Relaxed structures from a DFT study of the aqueous cleavage of the Si-N bond of Si(OH)3-N(SiH3)2 (a cluster model of silicon nitride) by water (helped by H2PO4⁻); 3 further explicit waters

They can include metastable forms and fragments. Learned potentials proposed many of the starting structures.

The reactants' complex (19 H, 1 N, 11 O, 1 P and 3 Si atoms, charge -1, singlet), relaxed in B3LYP-D4 in a continuum of water:
35
pbc="F F F"
O -0.563 -0.684 0.899
Si -1.287 -0.193 -0.494
O -2.312 1.046 -0.171
O -0.184 0.256 -1.626
N -2.135 -1.522 -1.164
Si -1.793 -2.058 -2.792
Si -3.335 -2.387 -0.236
O 0.896 2.647 -1.16
O 0.858 1.206 2.141
P 2.343 1.149 1.855
O 2.917 -0.269 2.294
O 3.13 2.147 2.834
O 2.778 1.502 0.459
O 2.504 -0.614 -1.367
O -0.834 2.991 1.054
O 1.811 -2.155 0.821
H -0.076 0.014 1.42
H -1.918 1.814 0.314
H 0.189 1.183 -1.541
H -0.384 -2.49 -2.951
H -2.678 -3.224 -3.042
H -2.089 -1.01 -3.798
H -3.528 -1.689 1.055
H -4.626 -2.434 -0.966
H -2.908 -3.785 0.025
H 0.266 3.023 -0.511
H 1.626 2.295 -0.59
H 2.511 -1.042 1.779
H 2.867 2.079 3.768
H 1.568 -0.449 -1.604
H 2.708 0.137 -0.762
H -1.151 3.678 1.657
H -0.188 2.437 1.567
H 0.886 -1.825 0.866
H 2.132 -1.772 -0.032

The products' complex (19 H, 1 N, 11 O, 1 P and 3 Si atoms, charge -1, singlet), relaxed in B3LYP-D4 in a continuum of water:
35
pbc="F F F"
O 1.578 4.589 0.179
Si 0.661 3.302 -0.248
O -0.618 3.296 0.8
O 0.181 3.484 -1.793
N 0.073 -0.902 1.681
Si 1.129 -0.115 2.815
Si -0.622 -2.483 1.869
O 1.739 -2.55 -0.979
O -0.863 -1.188 -3.164
P -0.773 -0.011 -2.105
O 0.431 -0.195 -1.194
O -2.106 -0.214 -1.256
O -0.805 1.287 -2.865
O 1.473 1.916 -0.005
O -0.502 -3.585 -2.131
O -2.086 0.939 1.103
H 2.32 4.838 -0.391
H -1.146 -3.758 -1.427
H -0.206 2.672 -2.239
H 1.017 -0.862 4.094
H 2.545 -0.134 2.37
H 0.73 1.294 3.05
H 0.384 -3.579 1.893
H -1.367 -2.531 3.152
H -1.548 -2.725 0.738
H 1.336 -1.649 -1.077
H 2.487 -2.563 -1.594
H -1.218 4.057 0.79
H -2.119 0.27 -0.369
H 0.24 -0.657 0.692
H 1.12 1.098 -0.46
H 0.34 -3.355 -1.66
H -0.778 -2.115 -2.775
H -1.614 1.798 1.023
H -1.415 0.331 1.488

An intermediate (19 H, 1 N, 11 O, 1 P and 3 Si atoms, charge -1, singlet), relaxed in B3LYP-D4 in a continuum of water:
35
pbc="F F F"
O 0.582 -0.221 0.65
Si -1.058 -0.406 0.576
O -1.917 0.732 -0.245
O -1.879 -1.521 1.491
N -1.152 0.763 2.234
Si -1.462 2.5 1.845
Si 0.244 0.487 3.345
O 1.534 2.017 -0.891
O 2.591 -2.065 -3.476
P 1.951 -1.157 -2.462
O 2.113 -1.605 -0.999
O 2.7 0.271 -2.612
O 0.444 -0.889 -2.742
O -0.699 1.503 -2.538
O -0.999 -1.57 -0.855
O 0.539 -3.669 -0.342
H -0.247 0.648 -2.782
H -1.597 0.999 -1.144
H -2.142 -2.34 1.047
H -1.152 3.248 3.091
H -0.539 2.945 0.791
H -2.887 2.686 1.519
H -0.212 0.906 4.693
H 1.352 1.359 2.915
H 0.601 -0.942 3.376
H 1.257 1.37 -0.211
H 0.737 2.105 -1.454
H 1.167 -0.776 0.047
H 2.345 0.951 -1.976
H -1.992 0.422 2.724
H -1.127 1.835 -3.341
H -0.582 -2.452 -0.621
H -0.41 -1.256 -1.703
H 0.641 -3.872 0.601
H 1.255 -3.006 -0.551
